Relaxed point defects in PbZn31Te32 (P-43m)

Each is one defect in a periodic cell, named by the atoms that it adds and removes. Nearby atoms may have rearranged, and its site needn't be the most stable one. Unless it was free, the lattice is the bulk crystal's, which may come from another functional.

One Te vacancy (PbTe31Zn31, charge +2), relaxed in r2SCAN+rVV10:
63
Lattice="12.2326 0 0 0 12.2326 0 0 0 12.2326" pbc="T T T"
Zn 0.007 6.148 -0.001
Pb 0.404 0.412 0.408
Te 7.641 1.52 1.517
Te 10.666 4.593 1.47
Te 7.644 7.645 1.51
Te 1.515 7.657 1.518
Te 4.591 10.665 1.464
Te 10.664 10.665 1.515
Te 4.579 4.595 1.557
Zn 6.143 3.038 3.036
Zn 3.031 6.148 3.039
Zn 9.142 6.115 3.048
Zn 6.12 9.138 3.048
Zn 12.182 9.122 3.04
Zn 9.126 12.189 3.034
Zn 11.846 3.42 3.418
Zn 3.398 11.866 3.387
Te 10.666 1.472 4.591
Te 4.58 1.561 4.595
Te 1.542 4.611 4.607
Te 7.63 4.574 4.574
Te 4.572 7.633 4.575
Te 10.672 7.624 4.584
Te 1.467 10.673 4.585
Te 7.611 10.692 4.579
Zn 0.006 0.001 6.148
Zn 3.029 3.043 6.146
Zn 9.143 3.049 6.114
Zn 6.108 6.102 6.1
Zn 12.212 6.135 6.132
Zn 3.044 9.137 6.108
Zn 9.146 9.158 6.096
Zn 6.116 12.22 6.123
Te 7.644 1.511 7.643
Te 4.573 4.577 7.631
Te 10.674 4.586 7.622
Te 7.63 7.628 7.624
Te 1.508 7.65 7.65
Te 4.577 10.675 7.614
Te 10.681 10.689 7.612
Te 1.515 1.52 7.655
Zn 6.121 3.05 9.136
Zn 12.181 3.039 9.122
Zn 3.045 6.108 9.137
Zn 6.106 9.14 9.139
Zn 12.16 9.143 9.142
Zn 3.045 12.181 9.12
Zn 9.147 12.165 9.143
Zn 9.147 6.101 9.152
Te 4.592 1.466 10.663
Te 10.665 1.514 10.665
Te 1.467 4.585 10.671
Te 7.614 4.582 10.688
Te 4.577 7.615 10.674
Te 10.682 7.613 10.688
Te 1.512 10.665 10.661
Te 7.611 10.679 10.678
Zn 3.397 3.387 11.862
Zn 9.127 3.036 12.186
Zn 6.117 6.123 12.217
Zn 3.044 9.124 12.177
Zn 9.146 9.144 12.163
Zn 6.151 12.227 12.225

One Te vacancy (PbTe31Zn31, charge -2), relaxed in r2SCAN+rVV10:
63
Lattice="12.2326 0 0 0 12.2326 0 0 0 12.2326" pbc="T T T"
Zn 3.125 2.447 0.692
Pb 0.564 0.785 0.795
Te 7.62 1.524 1.522
Te 10.665 4.589 1.547
Te 1.499 7.638 1.511
Te 7.602 7.655 1.504
Te 4.54 10.724 1.494
Te 4.579 4.566 1.564
Te 10.669 10.701 1.556
Zn 3.119 0.623 2.49
Zn 0.194 2.753 2.729
Zn 9.175 6.145 3.018
Zn 6.058 9.183 3.01
Zn 6.163 3.101 3.095
Zn 3.003 6.081 3.056
Zn 0.011 9.219 3.058
Zn 9.157 12.223 3.083
Te 1.585 10.897 4.385
Te 1.456 4.492 4.491
Te 4.585 1.563 4.566
Te 10.669 1.556 4.576
Te 7.675 4.623 4.62
Te 4.543 7.643 4.566
Te 10.716 7.652 4.575
Te 7.591 10.686 4.579
Zn 0.018 6.053 6.05
Zn 2.994 9.254 5.999
Zn 12.219 12.225 6.029
Zn 9.174 3.019 6.138
Zn 3.004 3.056 6.079
Zn 6.075 6.109 6.109
Zn 9.165 9.166 6.085
Zn 6.073 12.215 6.103
Te 1.497 1.519 7.64
Te 4.542 4.567 7.642
Te 10.711 4.579 7.646
Te 1.546 7.586 7.574
Te 7.624 7.639 7.636
Te 4.536 10.697 7.623
Te 10.708 10.683 7.604
Te 7.605 1.51 7.66
Zn 0.037 9.106 9.099
Zn 6.053 3.009 9.189
Zn 0.008 3.07 9.219
Zn 2.986 6.005 9.243
Zn 9.163 6.086 9.163
Zn 6.073 9.156 9.151
Zn 2.99 12.167 9.207
Zn 9.205 12.217 9.162
Te 4.524 1.505 10.734
Te 10.679 1.556 10.704
Te 7.591 4.579 10.686
Te 4.536 7.624 10.689
Te 10.704 7.613 10.675
Te 1.419 10.656 10.655
Te 7.649 10.673 10.667
Te 1.586 4.395 10.888
Zn 9.161 3.082 12.221
Zn 12.217 6.038 12.209
Zn 6.065 6.099 12.21
Zn 2.993 9.205 12.161
Zn 9.198 9.163 12.212
Zn 6.111 12.194 12.183

One Te vacancy (PbTe31Zn31, charge -1, atomic moments summing to 0.5 μB), relaxed in r2SCAN+rVV10:
63
Lattice="12.2326 0 0 0 12.2326 0 0 0 12.2326" pbc="T T T"
Zn 3.17 2.391 0.628
Pb 0.38 0.79 0.787
Te 7.626 1.516 1.514
Te 4.572 4.535 1.537
Te 10.653 4.596 1.495
Te 1.515 7.635 1.507
Te 7.607 7.633 1.508
Te 4.572 10.709 1.492
Te 10.658 10.668 1.563
Zn 3.146 0.577 2.44
Zn 12.157 2.951 2.947
Zn 3.024 6.068 3.023
Zn 9.172 6.141 3.044
Zn 6.072 9.165 3.032
Zn 6.148 3.086 3.082
Zn 0.032 9.204 3.067
Zn 9.122 12.188 3.063
Te 1.614 10.879 4.37
Te 4.577 1.538 4.538
Te 1.469 4.506 4.507
Te 10.653 1.498 4.594
Te 7.668 4.609 4.607
Te 4.536 7.629 4.564
Te 10.722 7.651 4.575
Te 7.594 10.672 4.599
Zn 2.999 9.243 6.011
Zn 0.049 12.191 6.042
Zn 3.027 3.026 6.069
Zn 9.169 3.046 6.139
Zn 0.009 6.084 6.079
Zn 6.078 6.11 6.106
Zn 9.178 9.159 6.102
Zn 6.06 12.213 6.097
Te 1.515 1.514 7.636
Te 7.608 1.513 7.638
Te 4.538 4.57 7.626
Te 10.717 4.583 7.643
Te 1.539 7.625 7.618
Te 7.625 7.639 7.634
Te 4.535 10.694 7.632
Te 10.729 10.693 7.609
Zn 9.191 12.209 9.137
Zn 6.069 3.036 9.166
Zn 0.033 3.086 9.198
Zn 2.992 6.012 9.236
Zn 9.175 6.107 9.154
Zn 0.034 9.172 9.168
Zn 6.076 9.154 9.152
Zn 3.012 12.183 9.212
Te 4.569 1.497 10.712
Te 10.667 1.574 10.665
Te 7.595 4.6 10.672
Te 4.532 7.631 10.687
Te 10.726 7.613 10.687
Te 7.665 10.665 10.658
Te 1.433 10.761 10.76
Te 1.614 4.38 10.871
Zn 9.124 3.063 12.186
Zn 0.045 6.041 12.181
Zn 6.055 6.094 12.208
Zn 9.182 9.136 12.2
Zn 3.014 9.21 12.178
Zn 6.131 12.178 12.173

One Te vacancy (PbTe31Zn31, charge -3, atomic moments summing to 0.5 μB), relaxed in r2SCAN+rVV10:
63
Lattice="12.2326 0 0 0 12.2326 0 0 0 12.2326" pbc="T T T"
Zn 9.165 9.146 0.016
Zn 3.048 2.546 0.622
Pb 0.861 0.922 0.937
Te 7.636 1.512 1.509
Te 10.695 4.557 1.528
Te 1.491 7.646 1.515
Te 7.58 7.608 1.5
Te 4.547 10.722 1.522
Te 10.669 10.674 1.492
Te 4.575 4.567 1.56
Zn 3.048 0.59 2.568
Zn 0.299 2.799 2.78
Zn 9.181 6.099 2.986
Zn 6.072 9.174 3.001
Zn 9.198 12.178 3.039
Zn 6.155 3.07 3.068
Zn 3.015 6.103 3.05
Zn 12.2 9.235 3.051
Te 10.698 1.535 4.549
Te 1.483 4.536 4.535
Te 1.575 10.809 4.462
Te 4.579 1.56 4.568
Te 7.665 4.602 4.601
Te 10.692 7.631 4.561
Te 4.546 7.653 4.578
Te 7.602 10.682 4.57
Zn 2.964 9.217 6.047
Zn 12.22 12.199 6.044
Zn 9.18 2.986 6.095
Zn 3.016 3.051 6.1
Zn 6.071 6.1 6.098
Zn 12.224 6.069 6.065
Zn 9.166 9.161 6.083
Zn 6.054 12.189 6.083
Te 1.492 1.518 7.642
Te 7.582 1.502 7.612
Te 10.69 4.564 7.623
Te 1.5 7.608 7.604
Te 7.617 7.636 7.632
Te 4.527 10.689 7.634
Te 10.683 10.687 7.617
Te 4.547 4.579 7.65
Zn 9.17 0.022 9.151
Zn 6.069 3.001 9.175
Zn 12.201 3.056 9.229
Zn 2.962 6.047 9.212
Zn 9.168 6.088 9.154
Zn 0.031 9.159 9.153
Zn 6.076 9.164 9.16
Zn 2.991 12.178 9.227
Te 4.54 1.526 10.725
Te 10.679 1.497 10.677
Te 7.605 4.573 10.675
Te 4.528 7.632 10.684
Te 10.684 7.621 10.68
Te 1.412 10.709 10.71
Te 7.64 10.674 10.671
Te 1.572 4.466 10.802
Zn 9.2 3.042 12.175
Zn 12.22 6.047 12.192
Zn 6.053 6.079 12.184
Zn 2.995 9.224 12.173
Zn 6.092 12.192 12.185

One Zn vacancy (PbTe32Zn30, charge -2), loosely relaxed in r2SCAN+rVV10:
63
Lattice="12.2326 0 0 0 12.2326 0 0 0 12.2326" pbc="T T T"
Zn 3.095 9.145 0.008
Zn 6.046 6.082 0.084
Pb 12.19 0.195 0.191
Te 4.541 4.511 1.444
Te 7.646 1.521 1.517
Te 10.746 4.555 1.517
Te 1.551 7.598 1.517
Te 7.616 7.601 1.546
Te 4.593 10.714 1.537
Te 1.959 1.866 1.619
Te 10.485 10.404 1.759
Zn 0.122 3.001 3.038
Zn 6.08 3.119 2.995
Zn 3.158 6.039 3.003
Zn 9.193 6.065 3.028
Zn 3.041 0.042 3.063
Zn 0.049 9.053 3.109
Zn 6.116 9.17 3.05
Zn 9.119 12.217 3.093
Te 4.621 1.538 4.602
Te 10.723 1.517 4.56
Te 1.545 4.622 4.611
Te 7.642 4.578 4.576
Te 4.59 7.638 4.588
Te 10.688 7.594 4.612
Te 1.533 10.689 4.578
Te 7.595 10.707 4.635
Zn 0.026 0.003 6.111
Zn 6.078 0.012 6.138
Zn 9.175 3.037 6.083
Zn 3.072 3.057 6.107
Zn 0.018 6.121 6.122
Zn 6.112 6.092 6.116
Zn 3.072 9.166 6.11
Zn 9.172 9.165 6.102
Te 1.537 1.534 7.648
Te 7.599 1.551 7.619
Te 10.675 4.622 7.586
Te 1.538 7.646 7.64
Te 7.636 7.649 7.648
Te 10.702 10.701 7.636
Te 4.587 4.588 7.661
Te 4.582 10.699 7.653
Zn 0.07 3.223 9.108
Zn 9.112 12.224 9.102
Zn 3.176 0.078 9.211
Zn 6.056 2.991 9.241
Zn 2.991 6.059 9.211
Zn 9.158 6.091 9.175
Zn 0.005 9.153 9.161
Zn 6.101 9.162 9.188
Te 10.512 1.77 10.415
Te 1.632 10.635 10.614
Te 7.585 4.632 10.711
Te 4.585 7.617 10.699
Te 10.7 7.628 10.695
Te 7.637 10.708 10.704
Te 4.487 1.641 10.813
Te 1.61 4.492 10.75
Zn 6.055 0.058 12.15
Zn 0.063 6.043 12.135
Zn 9.127 3.11 12.215
Zn 9.104 9.086 12.202

One interstitial Te atom (PbTe33Zn31, charge -2), relaxed in r2SCAN+rVV10:
65
Lattice="12.2326 0 0 0 12.2326 0 0 0 12.2326" pbc="T T T"
Zn 6.051 0.091 0.032
Zn 9.407 2.718 0.089
Te 10.216 0.152 0.932
Pb 0.541 11.165 1.207
Te 7.307 7.523 1.34
Te 4.464 4.633 1.465
Te 10.693 4.616 1.503
Te 1.591 7.589 1.49
Te 4.502 10.748 1.492
Te 1.64 1.741 1.594
Te 7.33 1.758 1.592
Te 10.181 9.197 2.035
Zn 9.516 6.683 2.68
Zn 6.065 9.174 2.951
Zn 3.149 0.18 3.071
Zn 8.965 0.176 3.128
Zn 12.187 3.121 3.088
Zn 6.015 3.334 3.131
Zn 3.067 6.133 3.062
Zn 0.201 8.923 3.332
Te 7.713 4.816 4.449
Te 7.621 10.657 4.549
Te 4.672 1.611 4.622
Te 10.648 1.626 4.648
Te 1.564 4.606 4.616
Te 4.562 7.698 4.577
Te 1.565 10.815 4.619
Te 10.858 7.516 4.908
Zn 9.067 3.199 6.02
Zn 12.183 0.073 6.126
Zn 3.116 3.086 6.101
Zn 6.163 6.157 6.057
Zn 3.077 9.228 6.111
Zn 9.21 9.171 6.105
Zn 6.16 12.219 6.066
Zn 0.15 6.03 6.301
Te 7.608 1.591 7.549
Te 1.559 1.593 7.578
Te 4.614 4.655 7.609
Te 10.621 4.652 7.584
Te 7.614 7.71 7.648
Te 4.58 10.772 7.619
Te 10.661 10.762 7.627
Te 1.576 7.716 7.666
Zn 0.021 3.222 8.968
Zn 3.042 0.067 9.131
Zn 9.212 0.195 9.109
Zn 6.146 3.116 9.13
Zn 3.102 6.185 9.13
Zn 12.173 9.191 9.125
Zn 9.093 6.096 9.153
Zn 6.149 9.308 9.155
Te 10.875 1.667 10.38
Te 4.564 1.585 10.639
Te 1.524 4.68 10.603
Te 10.656 7.628 10.604
Te 4.631 7.683 10.603
Te 1.53 10.697 10.588
Te 7.699 4.498 10.71
Te 7.628 10.875 10.666
Zn 5.984 5.947 12.035
Zn 8.937 9.069 12.03
Zn 3.028 3.126 12.114
Zn 3.071 9.142 12.105
Zn 12.192 6.124 12.191

One interstitial Te atom (PbTe33Zn31, charge -1, atomic moments summing to 0.6 μB), loosely relaxed in r2SCAN+rVV10:
65
Lattice="12.2326 0 0 0 12.2326 0 0 0 12.2326" pbc="T T T"
Te 10.243 11.987 0.68
Pb 0.678 11.131 1.205
Te 7.312 7.523 1.416
Te 7.469 1.765 1.503
Te 4.487 4.588 1.487
Te 10.654 4.676 1.507
Te 1.635 7.596 1.491
Te 4.533 10.786 1.501
Te 1.623 1.738 1.591
Te 10.161 9.243 2.156
Zn 9.307 6.492 2.913
Zn 9.094 0.185 2.974
Zn 6.079 9.226 2.994
Zn 3.153 0.194 3.098
Zn 12.18 3.155 3.051
Zn 6.075 3.259 3.086
Zn 3.096 6.118 3.068
Zn 0.221 8.89 3.335
Te 7.708 4.761 4.486
Te 7.654 10.748 4.512
Te 4.681 1.628 4.635
Te 10.687 1.589 4.572
Te 1.543 4.618 4.594
Te 4.575 7.702 4.575
Te 1.577 10.791 4.628
Te 10.822 7.506 4.917
Zn 9.113 3.132 6.017
Zn 12.198 0.056 6.117
Zn 3.068 3.091 6.095
Zn 6.149 6.165 6.06
Zn 3.08 9.206 6.12
Zn 9.2 9.24 6.082
Zn 6.175 12.231 6.075
Zn 0.133 6.005 6.306
Te 1.524 1.594 7.609
Te 7.636 1.582 7.579
Te 10.639 4.592 7.61
Te 4.593 4.651 7.591
Te 7.63 7.728 7.602
Te 4.592 10.765 7.597
Te 1.558 7.705 7.663
Te 10.663 10.794 7.65
Zn 3.077 0.072 9.106
Zn 6.116 3.095 9.095
Zn 0.012 3.182 9.081
Zn 3.079 6.167 9.126
Zn 9.147 6.163 9.099
Zn 12.185 9.212 9.119
Zn 6.126 9.271 9.118
Zn 9.199 0.173 9.185
Te 4.583 1.582 10.64
Te 10.724 1.764 10.571
Te 1.528 4.674 10.643
Te 7.587 4.658 10.617
Te 10.685 7.65 10.625
Te 4.609 7.683 10.592
Te 1.57 10.707 10.57
Te 7.608 10.787 10.659
Zn 3.044 3.11 12.12
Zn 9.129 3.145 12.139
Zn 5.923 6.019 12.105
Zn 8.953 9.001 12.091
Zn 3.115 9.169 12.106
Zn 6.097 0.083 12.227
Zn 12.212 6.154 12.219

One interstitial Pb atom (Pb2Te32Zn31, charge +2), loosely relaxed in r2SCAN+rVV10:
65
Lattice="12.2326 0 0 0 12.2326 0 0 0 12.2326" pbc="T T T"
Zn 6.126 6.109 0.041
Zn 3.181 9.058 0.063
Pb 10.787 1.45 1.448
Te 10.681 4.678 1.549
Te 1.521 7.659 1.545
Te 4.578 10.717 1.546
Te 7.559 1.553 1.553
Te 4.601 4.625 1.552
Te 7.61 7.633 1.553
Te 1.747 1.71 1.709
Te 10.525 10.487 1.71
Zn 6.076 3.12 3.118
Zn 3.083 6.158 3.057
Zn 9.114 6.157 3.119
Zn 6.077 9.152 3.056
Zn 0.095 3.25 3.242
Zn 0.033 9.108 3.156
Zn 8.99 12.14 3.246
Zn 3.125 12.199 3.158
Te 4.602 1.551 4.622
Te 7.618 4.617 4.616
Te 10.681 7.632 4.623
Te 4.574 7.662 4.608
Te 1.526 10.707 4.613
Te 10.684 1.556 4.674
Te 1.614 4.678 4.678
Te 7.556 10.621 4.676
Zn 6.126 0.04 6.109
Zn 6.097 6.142 6.137
Zn 12.193 6.109 6.109
Zn 3.06 9.175 6.137
Zn 3.085 3.056 6.155
Zn 9.115 3.119 6.157
Zn 9.178 9.153 6.155
Zn 0.029 12.209 6.155
Te 7.61 1.553 7.633
Te 10.679 4.625 7.634
Te 1.515 7.577 7.577
Te 4.658 10.718 7.578
Te 1.521 1.547 7.657
Te 4.575 4.61 7.657
Te 7.628 7.662 7.659
Te 10.689 10.716 7.655
Zn 3.178 0.063 9.057
Zn 0.034 3.158 9.107
Zn 12.17 9.057 9.055
Zn 9.078 12.199 9.108
Zn 6.077 3.058 9.151
Zn 3.06 6.136 9.173
Zn 9.176 6.157 9.153
Zn 6.099 9.174 9.174
Te 2.002 10.231 10.231
Te 10.525 1.709 10.486
Te 7.556 4.676 10.622
Te 4.577 1.546 10.715
Te 1.527 4.613 10.707
Te 4.656 7.578 10.718
Te 10.688 7.659 10.715
Te 7.622 10.707 10.707
Pb 0.353 11.877 11.883
Zn 8.988 3.244 12.139
Zn 3.126 3.158 12.2
Zn 0.03 6.161 12.204
Zn 9.078 9.109 12.202
Zn 6.079 12.207 12.205

One interstitial Pb atom (Pb2Te32Zn31, charge +1, atomic moments summing to 0.5 μB), loosely relaxed in r2SCAN+rVV10:
65
Lattice="12.2326 0 0 0 12.2326 0 0 0 12.2326" pbc="T T T"
Zn 6.133 6.101 0.028
Zn 3.166 9.071 0.052
Pb 10.799 1.437 1.436
Te 7.508 1.526 1.525
Te 10.708 4.73 1.524
Te 4.609 4.636 1.553
Te 7.598 7.625 1.552
Te 1.533 7.673 1.552
Te 4.564 10.703 1.552
Te 1.797 1.718 1.718
Te 10.516 10.437 1.719
Zn 6.073 3.105 3.104
Zn 3.079 6.154 3.057
Zn 9.128 6.162 3.105
Zn 6.081 9.155 3.057
Zn 0.067 3.216 3.211
Zn 0.03 9.103 3.17
Zn 3.13 12.204 3.17
Zn 9.021 12.167 3.213
Te 4.609 1.553 4.635
Te 7.633 4.601 4.601
Te 10.681 7.626 4.635
Te 4.577 7.658 4.61
Te 1.523 10.71 4.629
Te 10.709 1.527 4.726
Te 1.598 4.653 4.651
Te 7.581 10.636 4.652
Zn 6.134 0.03 6.101
Zn 6.108 6.13 6.127
Zn 12.205 6.101 6.101
Zn 3.06 9.175 6.145
Zn 3.079 3.059 6.151
Zn 9.129 3.106 6.161
Zn 9.177 9.156 6.152
Zn 0.029 12.208 6.202
Te 7.6 1.553 7.626
Te 10.681 4.636 7.626
Te 1.511 7.575 7.575
Te 4.661 10.723 7.575
Te 1.533 1.554 7.671
Te 4.577 4.61 7.655
Te 7.625 7.659 7.656
Te 10.682 10.703 7.67
Zn 3.164 0.053 9.07
Zn 0.031 3.17 9.104
Zn 12.179 9.07 9.069
Zn 9.066 12.204 9.104
Zn 6.081 3.059 9.154
Zn 3.062 6.145 9.174
Zn 9.176 6.154 9.155
Zn 6.093 9.175 9.175
Te 2.025 10.208 10.208
Te 10.517 1.718 10.437
Te 7.582 4.653 10.636
Te 4.562 1.555 10.701
Te 1.524 4.631 10.709
Te 4.66 7.577 10.722
Te 10.68 7.673 10.702
Te 7.606 10.712 10.712
Pb 0.278 11.954 11.957
Zn 3.129 3.171 12.204
Zn 9.022 3.214 12.165
Zn 0.028 6.205 12.205
Zn 9.064 9.105 12.206
Zn 6.031 12.207 12.204

Te in place of one Zn atom (PbTe33Zn30, charge +1, atomic moments summing to 0.6 μB), loosely relaxed in r2SCAN+rVV10:
64
Lattice="12.2326 0 0 0 12.2326 0 0 0 12.2326" pbc="T T T"
Zn 6.002 6.112 0.032
Pb 11.88 0.063 0.078
Te 7.717 1.497 1.492
Te 10.76 4.538 1.501
Te 1.633 7.554 1.474
Te 7.574 7.586 1.492
Te 4.629 10.694 1.501
Te 1.676 1.634 1.625
Te 4.6 4.544 1.567
Te 10.503 10.301 1.864
Zn 9.132 6.016 2.918
Zn 6.192 3.026 3.024
Zn 6.133 9.16 3.045
Zn 0.131 3.148 3.139
Zn 3.046 5.987 3.123
Zn 0.311 9.102 3.05
Zn 3.155 12.217 3.051
Zn 9.138 12.208 3.121
Te 10.507 7.868 4.286
Te 10.762 1.504 4.528
Te 4.602 1.572 4.546
Te 4.622 7.605 4.544
Te 7.69 4.578 4.574
Te 1.618 10.712 4.601
Te 7.523 10.767 4.615
Te 1.446 4.718 4.71
Zn 9.132 2.917 6.007
Zn 3.045 3.131 5.981
Zn 6.005 0.038 6.113
Zn 6.135 6.106 6.098
Zn 3.205 9.186 6.061
Zn 9.087 9.275 6.099
Zn 0.014 12.219 6.088
Te 11.339 6.702 6.714
Te 1.632 1.482 7.548
Te 7.579 1.497 7.587
Te 4.623 4.551 7.598
Te 7.661 7.634 7.626
Te 10.74 10.687 7.614
Te 4.635 10.69 7.675
Te 1.774 7.777 7.759
Te 10.495 4.279 7.868
Zn 9.142 12.204 9.039
Zn 0.299 3.048 9.101
Zn 6.134 3.052 9.154
Zn 3.194 6.07 9.169
Zn 0.053 9.186 9.177
Zn 6.197 9.174 9.171
Zn 3.108 12.231 9.153
Zn 9.081 6.106 9.269
Te 10.517 1.848 10.323
Te 4.63 1.508 10.686
Te 1.613 4.607 10.7
Te 10.741 7.62 10.678
Te 4.632 7.674 10.681
Te 1.587 10.705 10.698
Te 7.733 10.705 10.701
Te 7.525 4.617 10.764
Zn 3.152 3.059 12.203
Zn 9.14 3.124 12.204
Zn 0.012 6.094 12.211
Zn 9.136 9.037 12.197
Zn 3.111 9.16 12.219
Zn 6.165 12.213 12.205

Zn in place of one Te atom (PbTe31Zn32, charge -2), relaxed in r2SCAN+rVV10:
64
Lattice="12.2326 0 0 0 12.2326 0 0 0 12.2326" pbc="T T T"
Zn 2.838 2.86 -0.001
Zn 9.18 9.182 0.022
Pb 0.997 0.905 0.905
Te 7.639 1.505 1.505
Te 4.576 4.57 1.466
Te 10.655 4.572 1.483
Te 1.504 7.639 1.513
Te 7.63 7.626 1.518
Te 4.566 10.67 1.519
Te 10.708 10.698 1.475
Zn 2.404 2.449 2.446
Zn 12.187 2.796 2.79
Zn 2.841 0.002 2.86
Zn 6.087 3.02 3.017
Zn 3.041 6.081 3.016
Zn 9.158 6.075 3.016
Zn 6.089 9.143 3.015
Zn 12.147 9.174 3.021
Zn 9.176 12.132 3.011
Te 1.476 4.541 4.539
Te 4.579 1.466 4.569
Te 10.654 1.487 4.566
Te 7.611 4.562 4.558
Te 4.56 7.619 4.569
Te 10.673 7.601 4.572
Te 1.497 10.656 4.582
Te 7.608 10.662 4.575
Zn 3.043 3.017 6.076
Zn 9.157 3.018 6.07
Zn 0.002 6.104 6.102
Zn 6.101 6.094 6.09
Zn 3.039 9.159 6.092
Zn 9.173 9.154 6.093
Zn 6.123 12.194 6.123
Zn 12.214 12.21 6.09
Te 1.506 1.515 7.635
Te 7.632 1.519 7.624
Te 4.56 4.571 7.615
Te 10.675 4.57 7.599
Te 1.514 7.635 7.633
Te 7.624 7.632 7.628
Te 4.563 10.687 7.633
Te 10.679 10.686 7.636
Zn 6.089 3.016 9.138
Zn 9.171 6.094 9.148
Zn 9.182 0.022 9.179
Zn 12.149 3.02 9.175
Zn 3.04 6.096 9.154
Zn 0.028 9.185 9.18
Zn 6.104 9.165 9.163
Zn 3.009 12.164 9.198
Te 4.565 1.523 10.666
Te 10.706 1.477 10.696
Te 1.497 4.585 10.653
Te 7.608 4.574 10.66
Te 4.563 7.634 10.686
Te 10.675 7.643 10.678
Te 1.442 10.735 10.734
Te 7.626 10.694 10.692
Zn 9.177 3.013 12.133
Zn 6.122 6.122 12.193
Zn 12.212 6.099 12.201
Zn 3.01 9.2 12.162
Zn 6.076 12.22 12.215

Zn in place of one Te atom (PbTe31Zn32, charge -4), relaxed in r2SCAN+rVV10:
64
Lattice="12.2326 0 0 0 12.2326 0 0 0 12.2326" pbc="T T T"
Zn 9.124 3.124 0.029
Zn 12.228 6.12 0.022
Pb 12.216 12.224 0.007
Te 7.643 1.507 1.504
Te 7.598 7.627 1.548
Te 1.56 7.651 1.504
Te 4.587 10.704 1.48
Te 4.599 4.602 1.572
Te 10.661 4.637 1.585
Te 1.744 1.761 1.754
Te 10.506 10.472 1.787
Zn 9.12 0.032 3.122
Zn 6.221 3.074 3.074
Zn 12.199 3.14 3.133
Zn 3.03 6.118 3.07
Zn 6.093 9.196 3.071
Zn 3.137 12.202 3.11
Zn 9.131 6.154 3.193
Zn 0.006 8.979 3.156
Te 4.596 1.574 4.598
Te 10.662 1.589 4.631
Te 4.524 7.669 4.566
Te 1.498 10.715 4.565
Te 7.577 10.771 4.599
Te 1.474 4.665 4.66
Te 7.512 4.682 4.678
Te 10.584 7.744 4.731
Zn 12.228 0.026 6.116
Zn 3.032 3.078 6.115
Zn 3.084 9.246 6.127
Zn 6.03 12.231 6.139
Zn 9.131 3.195 6.151
Zn 12.099 6.157 6.159
Zn 6.028 6.623 6.612
Zn 8.636 9.295 6.639
Zn 8.414 6.899 6.889
Te 1.559 1.51 7.646
Te 7.602 1.549 7.628
Te 1.536 7.623 7.622
Te 4.528 4.574 7.662
Te 10.588 4.723 7.745
Te 4.75 10.558 7.659
Te 10.72 10.766 7.663
Zn 6.962 8.299 8.297
Zn 0.007 3.154 8.987
Zn 3.215 12.156 8.992
Zn 12.209 9.131 9.127
Zn 6.094 3.078 9.19
Zn 3.088 6.131 9.242
Zn 9.104 12.212 9.188
Zn 8.641 6.637 9.283
Te 10.52 1.778 10.483
Te 1.771 10.5 10.498
Te 4.757 7.66 10.551
Te 7.604 10.574 10.571
Te 4.588 1.487 10.7
Te 1.502 4.572 10.712
Te 7.582 4.6 10.767
Te 10.719 7.666 10.762
Zn 3.219 8.99 12.148
Zn 6.236 12.145 12.138
Zn 3.139 3.116 12.199
Zn 6.033 6.138 12.227
Zn 9.099 9.185 12.21

Zn in place of one Te atom (PbTe31Zn32, charge -1, atomic moments summing to 0.5 μB), relaxed in r2SCAN+rVV10:
64
Lattice="12.2326 0 0 0 12.2326 0 0 0 12.2326" pbc="T T T"
Zn 3.001 2.875 0.011
Pb 0.822 0.867 0.864
Te 7.642 1.503 1.501
Te 4.576 4.577 1.494
Te 10.639 4.582 1.503
Te 1.5 7.636 1.508
Te 7.633 7.641 1.508
Te 4.577 10.658 1.478
Te 10.715 10.705 1.497
Zn 2.341 2.433 2.431
Zn 12.151 2.832 2.832
Zn 3.003 0.011 2.875
Zn 6.117 3.027 3.023
Zn 3.009 6.088 3.033
Zn 9.146 6.103 3.032
Zn 6.085 9.138 3.021
Zn 12.166 9.166 3.023
Zn 9.171 12.152 3.026
Te 1.455 4.546 4.544
Te 1.509 10.711 4.526
Te 4.575 1.498 4.573
Te 10.637 1.505 4.581
Te 7.615 4.574 4.568
Te 4.55 7.618 4.561
Te 10.677 7.618 4.573
Te 7.603 10.667 4.568
Zn 3.007 3.036 6.087
Zn 9.144 3.037 6.098
Zn 6.09 6.099 6.093
Zn 12.215 6.114 6.11
Zn 3.03 9.168 6.066
Zn 9.165 9.158 6.091
Zn 6.124 12.181 6.13
Zn 12.211 12.222 6.077
Te 1.5 1.509 7.635
Te 7.633 1.51 7.637
Te 4.55 4.564 7.613
Te 10.678 4.576 7.615
Te 1.518 7.628 7.628
Te 7.624 7.627 7.623
Te 4.553 10.68 7.623
Te 10.694 10.682 7.62
Zn 6.087 3.025 9.134
Zn 6.102 9.153 9.148
Zn 12.165 3.025 9.165
Zn 3.032 6.067 9.167
Zn 9.165 6.095 9.153
Zn 0.025 9.174 9.172
Zn 2.992 12.144 9.184
Zn 9.202 12.227 9.178
Te 4.579 1.483 10.656
Te 10.715 1.498 10.703
Te 1.51 4.528 10.709
Te 7.605 4.57 10.665
Te 4.555 7.627 10.675
Te 10.694 7.623 10.679
Te 1.431 10.729 10.728
Te 7.64 10.677 10.675
Zn 2.991 9.184 12.142
Zn 9.172 3.027 12.151
Zn 6.125 6.133 12.178
Zn 12.211 6.08 12.219
Zn 9.203 9.18 12.226
Zn 6.115 12.203 12.2
